Relaxed crystal structures

Ca7Hg3N2 (Cmmm), relaxed in r2SCAN:
{"group": "Cmmm", "cell": {"a": 4.874, "b": 24.5, "c": 4.791}, "sites": [["Ca", "2a", 0, 0, 0], ["Ca", "4i", 0, 0.197, 0], ["Ca", "4i", 0, 0.4003, 0], ["Ca", "4j", 0, 0.0984, 0.5], ["Hg", "2c", 0.5, 0, 0.5], ["Hg", "4j", 0, 0.2965, 0.5], ["N", "4i", 0, 0.102, 0]]}

Ca3PbN (Pm-3m), relaxed in r2SCAN:
{"group": "Pm-3m", "cell": {"a": 4.904}, "sites": [["Pb", "1a", 0, 0, 0], ["N", "1b", 0.5, 0.5, 0.5], ["Ca", "3c", 0, 0.5, 0.5]]}

La5HgN2 (Cmmm), relaxed in r2SCAN:
{"group": "Cmmm", "cell": {"a": 5.131, "b": 15.914, "c": 5.125}, "sites": [["La", "2a", 0, 0, 0], ["La", "4i", 0, 0.3276, 0], ["La", "4j", 0, 0.151, 0.5], ["Hg", "2c", 0.5, 0, 0.5], ["N", "4i", 0, 0.1597, 0]]}

La9Hg3N4 (P4/mmm), no spin, relaxed in r2SCAN:
{"group": "P4/mmm", "cell": {"a": 5.149, "c": 15.177}, "sites": [["Hg", "1a", 0, 0, 0], ["Hg", "2g", 0, 0, 0.3222], ["La", "1c", 0.5, 0.5, 0], ["La", "2h", 0.5, 0.5, 0.3302], ["La", "4i", 0, 0.5, 0.1658], ["La", "2e", 0, 0.5, 0.5], ["N", "2h", 0.5, 0.5, 0.1673], ["N", "1d", 0.5, 0.5, 0.5], ["N", "1b", 0, 0, 0.5]]}

La11Hg3N5 (Amm2), relaxed in r2SCAN:
{"group": "Amm2", "cell": {"a": 5.18, "b": 5.093, "c": 36.254}, "sites": [["La", "2a", 0, 0, 0], ["Hg", "2b", 0.5, 0, 0.5012], ["N", "2a", 0, 0, 0.0696], ["La", "2b", 0.5, 0, 0.0711], ["La", "2a", 0, 0, 0.5691], ["La", "2a", 0, 0, 0.1399], ["Hg", "2b", 0.5, 0, 0.6404], ["N", "2a", 0, 0, 0.2102], ["La", "2b", 0.5, 0, 0.2102], ["La", "2a", 0, 0, 0.7081], ["La", "2a", 0, 0, 0.2799], ["Hg", "2b", 0.5, 0, 0.7722], ["N", "2a", 0, 0, 0.3482], ["N", "2b", 0.5, 0, 0.866], ["La", "2a", 0, 0, 0.857], ["La", "2b", 0.5, 0, 0.3483], ["La", "2a", 0, 0, 0.43], ["La", "2b", 0.5, 0, 0.9291], ["N", "2a", 0, 0, 0.9285]]}

Gd6Hg2N (P4/mmm), relaxed in r2SCAN:
{"group": "P4/mmm", "cell": {"a": 4.859, "c": 9.688}, "sites": [["N", "1a", 0, 0, 0], ["Gd", "2f", 0, 0.5, 0], ["Gd", "2g", 0, 0, 0.246], ["Gd", "2e", 0, 0.5, 0.5], ["Hg", "2h", 0.5, 0.5, 0.2441]]}

La3HgN (Imma), no spin, relaxed in r2SCAN:
{"group": "Imma", "cell": {"a": 7.269, "b": 10.181, "c": 7.192}, "sites": [["La", "4e", 0, 0.25, 0.0759], ["La", "8g", 0.25, 0.537, 0.25], ["Hg", "4e", 0, 0.25, 0.511], ["N", "4a", 0, 0, 0]]}

La3HgN (Imma), relaxed in r2SCAN:
{"group": "Imma", "cell": {"a": 7.288, "b": 10.178, "c": 7.183}, "sites": [["La", "4e", 0, 0.25, 0.0769], ["La", "8g", 0.25, 0.5374, 0.25], ["Hg", "4e", 0, 0.25, 0.5116], ["N", "4a", 0, 0, 0]]}
